Relaxed surfaces of Hg2Sb3 (P-31m)

Miller indices refer to the conventional cell with roughly a = 7.0 Å, c = 8.1 Å. A slab's termination, or an adsorbate's site, needn't be the most stable one. Unless it was free, the lattice is the bulk crystal's, which may come from another functional.

A (0001) slab (8 Hg and 12 Sb atoms), relaxed in r2SCAN+rVV10 with the first 10 atoms held:
20
Lattice="6.9496 0 0 -3.4748 6.0185 0 0 0 27.2017" pbc="T T F"
Hg 0 0 12
Hg 3.475 0 12
Hg -1.737 3.009 12
Hg 1.737 3.009 12
Sb 2.317 0 15.202
Sb -1.158 2.006 15.202
Sb 2.316 4.012 15.202
Sb 4.633 0 16.86
Sb 1.158 2.006 16.86
Sb -2.316 4.012 16.86
Sb 2.331 0 7.124
Sb -1.166 2.019 7.124
Sb 2.309 3.999 7.124
Sb 4.648 0 8.775
Sb 1.151 1.993 8.775
Sb -2.324 4.025 8.775
Hg 0 0 19.67
Hg 3.189 0 19.959
Hg -1.594 2.762 19.959
Hg 1.88 3.257 19.959

A (4-1-31) slab (44 Hg and 66 Sb atoms), relaxed in r2SCAN+rVV10 with the first 28 atoms held:
110
Lattice="10.6437 0 0 -5.238 19.3813 0 0 0 33.8948" pbc="T T F"
Sb 1.669 0.952 14.6
Sb 8.275 8.442 14.936
Sb 5.506 9.081 15.145
Hg 6.106 3.135 15.313
Hg -1.835 12.825 15.313
Sb 1.468 16.57 15.481
Sb -1.301 17.209 15.69
Sb -0.1 5.317 16.026
Hg 3.837 5.636 16.13
Hg -4.104 15.327 16.13
Sb 7.775 5.955 16.234
Sb 3.737 13.445 16.57
Sb 0.968 14.084 16.779
Hg 1.568 8.138 16.947
Hg 4.271 17.829 16.947
Sb 2.169 2.192 17.116
Sb -0.6 2.831 17.324
Sb 6.006 10.321 17.66
Hg 7.24 0.949 17.765
Hg -0.7 10.64 17.765
Sb 3.237 10.959 17.869
Sb -0.801 18.449 18.205
Sb -3.569 19.088 18.414
Hg 4.972 3.451 18.582
Hg -2.969 13.142 18.582
Sb 8.275 7.196 18.75
Sb 5.506 7.834 18.959
Sb 1.468 15.324 19.295
Sb 6.346 0.045 8.136
Sb -1.732 18.906 8.069
Sb 4.14 15.864 8.736
Hg -5.087 18.952 9.047
Sb 1.545 16.846 9.295
Sb 5.777 12.503 9.52
Sb 2.818 5.395 9.575
Hg -1.71 16.491 9.596
Sb -0.06 5.198 9.699
Sb 3.104 13.418 9.799
Sb 4.627 1.239 10.081
Hg 7.139 4.467 10.34
Sb 1.584 2.972 10.472
Sb 7.996 9.26 10.548
Hg 6.351 15.131 10.614
Hg -1.29 14.101 10.979
Sb 5.417 10.244 11.179
Hg 1.54 9.8 11.644
Hg -1.267 11.444 11.68
Hg 9.731 0.901 11.798
Hg -4.117 17.913 11.787
Sb 1.867 17.868 11.91
Hg 3.119 6.777 12.002
Sb -0.928 18.478 11.956
Sb -0.233 6.526 12.23
Hg 6.943 2.146 12.387
Sb 7.654 7.18 12.42
Sb 3.7 14.412 12.435
Sb 1.046 15.333 12.935
Hg 5.194 4.925 13.104
Sb 2.067 3.479 13.279
Hg -2.942 14.966 13.373
Sb -0.695 4.058 13.539
Sb 6.038 11.467 13.694
Sb 3.276 12.1 14.068
Hg 4.864 17.137 14.098
Hg 2.497 8.083 14.333
Hg 0.126 10.709 14.388
Sb 4.472 0.389 14.493
Hg 8.422 0.644 14.816
Hg 2.546 5.997 18.894
Hg 5.567 15.63 18.962
Hg 0.524 8.477 19.571
Sb -1.252 16.033 19.686
Hg 3.28 18.163 19.751
Sb -0.107 3.991 19.926
Sb 7.763 4.662 20.053
Sb 3.657 12.126 20.47
Sb 0.913 12.877 20.648
Hg -2.332 11.289 20.747
Hg 6.415 1.119 20.766
Sb 2.195 0.923 20.941
Hg 3.299 4.251 21.12
Sb 10.066 1.452 21.212
Sb 6 9.001 21.503
Hg 4.978 14.803 21.724
Sb 3.24 9.619 21.784
Hg -0.072 9.846 21.936
Hg 0.98 6.606 22.097
Sb -3.414 17.746 22.121
Hg -3.083 13.838 22.216
Sb -0.604 17.281 22.202
Hg 3.81 17.218 22.489
Sb 8.158 5.907 22.599
Sb 5.39 6.514 22.766
Hg 4.933 2.531 23.058
Sb 1.416 13.835 23.281
Hg 7.388 11.262 23.918
Sb -1.077 15.032 23.858
Sb -0.01 1.879 24.019
Hg 2.53 4.371 24.124
Sb 0.563 11.306 24.334
Hg -1.615 8.632 24.354
Sb 7.77 3.794 24.497
Sb 3.334 10.638 24.462
Sb -3.772 18.906 24.719
Sb 4.027 18.879 24.787
Hg 0.839 6.738 25.134
Sb 5.802 7.847 25.233
Sb 3.053 8.273 26.015
Sb -1.107 5.072 26.358
Sb 6.685 5.449 26.558

A (22-41) slab (28 Hg and 42 Sb atoms), relaxed in r2SCAN+rVV10 with the first 30 atoms held:
70
Lattice="12.0371 0 0 -6.0185 16.4936 0 0 0 24.6875" pbc="T T F"
Sb 0 3.618 10.537
Sb 4.012 3.618 10.537
Sb 8.025 3.618 10.537
Hg 3.009 0.366 10.645
Hg 9.028 0.366 10.645
Hg 0 8.613 10.645
Hg 6.019 8.613 10.645
Sb -4.012 13.608 10.754
Sb 0 13.608 10.753
Sb 4.012 13.608 10.754
Sb -2.006 12.231 12.235
Sb 2.006 12.231 12.235
Sb 6.019 12.231 12.236
Hg 0 0.732 12.344
Hg 6.019 0.732 12.344
Hg -3.009 8.979 12.344
Hg 3.009 8.979 12.344
Sb 0 5.727 12.452
Sb 4.012 5.727 12.452
Sb 8.025 5.727 12.452
Sb 2.006 4.35 13.934
Sb 6.019 4.35 13.934
Sb 10.031 4.35 13.934
Hg 3.009 1.098 14.042
Hg 9.028 1.098 14.042
Hg 0 9.345 14.042
Hg 6.019 9.345 14.042
Sb -2.006 14.34 14.151
Sb 2.006 14.34 14.151
Sb 6.019 14.34 14.15
Sb 2.914 2.39 6.921
Sb 9.123 2.39 6.921
Sb -2.052 13.668 6.957
Sb 2.052 13.668 6.957
Sb 6.019 2.17 7.512
Sb 6.019 14.281 7.485
Hg 6.019 8.742 7.56
Hg 0 7.469 7.76
Hg -2.627 16.285 7.77
Hg 2.627 16.285 7.77
Sb 0 12.226 8.296
Sb -4.141 12.264 8.256
Sb 4.141 12.264 8.256
Sb 2.064 4.492 8.71
Sb 9.973 4.492 8.71
Sb 6.019 4.688 8.859
Hg 3.057 7.913 9.294
Hg 8.98 7.913 9.294
Hg 6.019 0.002 9.511
Hg 6.019 15.971 9.879
Hg 0 1.987 14.808
Hg 6.019 1.462 15.176
Hg -2.962 10.045 15.393
Hg 2.962 10.045 15.393
Sb 0 13.27 15.829
Sb -3.954 13.465 15.978
Sb 3.954 13.465 15.978
Sb -1.878 5.694 16.431
Sb 1.878 5.694 16.431
Sb 6.019 5.732 16.391
Hg 3.391 1.673 16.918
Hg 8.646 1.673 16.918
Hg 6.019 10.489 16.928
Hg 0 9.215 17.128
Sb 0 3.677 17.202
Sb 0 15.787 17.175
Sb 3.967 4.29 17.73
Sb 8.071 4.29 17.73
Sb -3.104 15.568 17.767
Sb 3.104 15.568 17.767

A (10-11) slab (24 Hg and 36 Sb atoms), relaxed in r2SCAN+rVV10 with the first 28 atoms held:
60
Lattice="6.9496 0 0 0 20.121 0 0 0 28.7483" pbc="T T F"
Sb 1.158 2.694 11.655
Sb 4.633 12.755 11.655
Hg 0 6.46 11.963
Hg 3.475 6.46 11.963
Hg 0 16.52 11.963
Hg 3.475 16.52 11.963
Sb 2.316 0.165 12.27
Sb 5.791 10.226 12.27
Sb 4.633 1.494 13.262
Sb 1.158 11.555 13.262
Sb 2.317 9.026 13.878
Sb 5.792 19.086 13.878
Hg 1.737 4.66 14.374
Hg 5.212 4.66 14.374
Hg 1.737 14.72 14.374
Hg 5.212 14.72 14.374
Sb 1.158 0.294 14.87
Sb 4.633 10.354 14.87
Sb 5.791 7.825 15.486
Sb 2.316 17.886 15.486
Sb 1.158 9.154 16.478
Sb 4.633 19.215 16.478
Hg 0 2.86 16.786
Hg 3.475 2.86 16.786
Hg 0 12.92 16.786
Hg 3.475 12.92 16.786
Sb 2.316 6.625 17.093
Sb 5.791 16.686 17.093
Sb 6.451 3.149 7.278
Sb 3.126 13.225 7.268
Hg 6.191 19.795 7.604
Sb 0.498 5.444 8.721
Sb 4.219 15.439 8.687
Hg 3.125 20.052 8.782
Sb 1.932 2.944 8.866
Sb 5.517 12.913 8.918
Hg 1.267 17.723 9.312
Sb 4.991 4.144 9.527
Sb 1.653 14.268 9.484
Hg 5.017 8.037 9.629
Hg 1.78 8.387 10.153
Hg 5.26 18.414 10.27
Sb 5.733 1.574 10.643
Sb 2.26 11.649 10.617
Sb 4.689 7.731 18.131
Sb 1.217 17.806 18.105
Hg 1.689 0.966 18.478
Hg 5.169 10.993 18.595
Hg 1.932 11.344 19.12
Sb 1.958 15.236 19.222
Sb 5.297 5.112 19.265
Hg 5.682 1.657 19.436
Sb 1.433 6.467 19.83
Sb 5.018 16.436 19.882
Sb 6.451 13.936 20.027
Hg 3.825 19.449 19.966
Sb 2.731 3.941 20.062
Hg 0.758 19.706 21.144
Sb 3.824 6.155 21.48
Sb 0.498 16.231 21.471

A (10-12) slab (16 Hg and 24 Sb atoms), relaxed in r2SCAN+rVV10 with the first 16 atoms held:
40
Lattice="6.9496 0 0 0 14.4873 0 0 0 27.9383" pbc="T T F"
Sb 2.317 6.268 11.606
Sb 1.158 8.858 11.867
Hg 0 13.973 12.295
Hg 3.475 13.973 12.295
Sb 5.791 4.601 12.722
Sb 4.633 7.191 12.984
Sb 2.316 2.934 13.838
Hg 1.737 11.472 13.969
Hg 5.212 11.472 13.969
Sb 1.158 5.523 14.1
Sb 5.792 1.267 14.955
Sb 4.633 3.857 15.216
Hg 0 8.972 15.644
Hg 3.475 8.972 15.644
Sb 2.316 14.087 16.071
Sb 1.158 2.19 16.333
Sb 2.778 12.415 6.731
Sb 5.32 11.686 7.993
Hg 2.158 6.277 8.188
Sb 3.887 14.013 8.814
Sb 1.444 12.474 9.254
Hg 0.027 4.31 9.425
Sb 2.266 9.718 9.384
Hg 3.75 3.909 9.549
Sb 5.804 7.924 10.45
Hg 1.717 1.687 10.586
Sb 4.677 10.566 10.571
Hg 5.472 1.772 10.954
Hg 4.96 6.689 16.984
Hg 1.762 6.769 17.355
Sb 5.748 12.376 17.367
Sb 4.621 0.531 17.49
Hg 6.674 4.548 18.391
Hg 3.45 4.147 18.513
Sb 1.211 13.224 18.554
Sb 2.038 10.469 18.693
Sb 6.541 8.934 19.131
Hg 1.32 2.178 19.744
Sb 5.111 11.263 19.949
Sb 0.701 10.53 21.214

A (20-21) slab (16 Hg and 24 Sb atoms), relaxed in r2SCAN+rVV10 with the first 18 atoms held:
40
Lattice="6.9496 0 0 3.4748 17.2101 0 0 0 27.0765" pbc="T T F"
Sb 4.633 3.15 11.479
Hg 1.737 6.5 11.659
Hg 5.212 6.5 11.659
Hg 3.475 15.105 11.659
Hg 6.95 15.105 11.659
Sb 5.791 9.85 11.839
Sb 8.108 11.404 12.419
Sb 5.792 0.895 12.779
Sb 1.158 2.448 13.358
Sb 2.316 9.149 13.718
Sb 4.633 10.703 14.298
Hg 3.475 5.448 14.478
Hg 6.95 5.448 14.478
Hg 5.212 14.053 14.478
Hg 8.687 14.053 14.478
Sb 2.316 0.193 14.658
Sb 4.633 1.747 15.238
Sb 5.792 8.447 15.598
Sb 2.828 2.656 7.234
Sb 3.888 5.131 8.205
Hg 7.763 7.208 8.648
Sb 5.332 2.693 8.726
Hg 4.942 8.286 8.954
Hg 5.129 15.966 9.075
Sb 1.475 3.982 9.376
Hg 8.704 16.68 9.517
Sb 4.337 11.815 10.484
Sb 2.535 9.638 10.655
Sb 2.317 1.663 10.878
Sb 8.935 16.518 16.524
Sb 8.034 9.716 16.787
Hg 6.844 12.796 16.771
Hg 3.459 12.855 16.905
Hg 7.462 2.609 17.039
Sb 4.644 17.116 17.228
Sb 2.289 7.175 17.357
Hg 6.591 5.123 17.531
Sb 4.42 8.901 18.019
Sb 5.696 6.889 19.493
Sb 7.975 8.573 19.49

A (20-21) slab (24 Hg and 36 Sb atoms), relaxed in r2SCAN+rVV10 with the first 18 atoms held:
60
Lattice="6.9496 0 0 3.4748 17.2101 0 0 0 32.715" pbc="T T F"
Sb 4.633 10.703 14.298
Hg 3.475 5.448 14.478
Hg 6.95 5.448 14.478
Hg 5.212 14.053 14.478
Hg 8.687 14.053 14.478
Sb 2.316 0.193 14.658
Sb 4.633 1.747 15.238
Sb 5.792 8.447 15.598
Sb 8.108 10.001 16.178
Sb 9.266 16.702 16.537
Sb 1.158 1.045 17.117
Hg 1.737 4.396 17.297
Hg 5.212 4.396 17.297
Hg 3.475 13.001 17.297
Hg 6.95 13.001 17.297
Sb 2.316 7.746 17.478
Sb 4.633 9.299 18.057
Sb 5.792 16 18.417
Sb 2.674 2.045 7.332
Sb 3.77 4.664 7.823
Sb 5.257 2.341 8.634
Hg 4.892 7.294 9.048
Hg 7.555 7.565 9.146
Sb 1.418 3.782 9.269
Hg 5.198 16.015 9.253
Hg 8.873 16.394 9.77
Sb 3.327 11.341 10.274
Sb 2.856 8.525 10.435
Sb 2.307 1.687 11.021
Sb 4.718 3.092 11.36
Sb 5.662 10.137 11.663
Hg 1.813 5.732 11.878
Hg 3.599 14.662 11.855
Hg 5.533 6.494 12.017
Hg 6.93 15.148 11.959
Sb 8.213 11.625 12.368
Sb 5.874 0.881 12.79
Sb 1.146 2.53 13.486
Sb 2.247 9.224 13.636
Sb 4.697 0.182 19.115
Sb 5.761 6.962 19.232
Hg 8.63 11.537 19.562
Hg 5.445 11.882 19.635
Hg 3.347 3.011 19.659
Hg 6.946 3.186 19.748
Sb 9.224 14.798 19.901
Sb 8.122 8.332 20.019
Sb 2.299 5.863 20.934
Sb 4.545 16.132 20.996
Hg 3.529 10.375 21.813
Sb 5.478 13.617 21.976
Sb 4.617 7.038 22.068
Hg 7.016 10.498 22.399
Hg 7.561 16.958 22.374
Sb 8.192 14.222 22.498
Hg 3.178 2.309 22.596
Sb 5.724 4.486 22.662
Sb 7.947 6.069 23.45
Sb 2.216 3.863 24.704
Sb 4.396 5.635 24.895

A (10-11) slab (12 Hg and 18 Sb atoms), relaxed in r2SCAN+rVV10 with the first 13 atoms held:
30
Lattice="6.9496 0 0 3.4748 10.0605 0 0 0 28.4408" pbc="T T F"
Sb 1.158 2.694 11.655
Hg 3.475 6.46 11.963
Hg 6.95 6.46 11.963
Sb 2.316 0.165 12.27
Sb 4.633 1.494 13.262
Sb 9.266 9.026 13.878
Hg 1.737 4.66 14.374
Hg 5.212 4.66 14.374
Sb 1.158 0.294 14.87
Sb 5.791 7.825 15.486
Sb 8.108 9.154 16.478
Hg 3.475 2.86 16.786
Hg 6.95 2.86 16.786
Sb 6.482 3.211 7.283
Hg 9.744 9.786 7.617
Sb 7.478 5.49 8.747
Hg 6.664 10.046 8.743
Sb 1.955 2.981 8.88
Hg 4.778 7.772 9.388
Sb 5.012 4.188 9.536
Hg 8.752 8.373 10.276
Sb 5.727 1.592 10.638
Sb 9.197 6.612 17.223
Sb 4.661 7.761 18.118
Hg 1.731 0.99 18.655
Hg 5.355 1.352 19.119
Sb 5.355 5.202 19.274
Sb 8.446 6.545 19.996
Sb 2.827 4.03 20.161
Sb 3.963 6.252 21.533
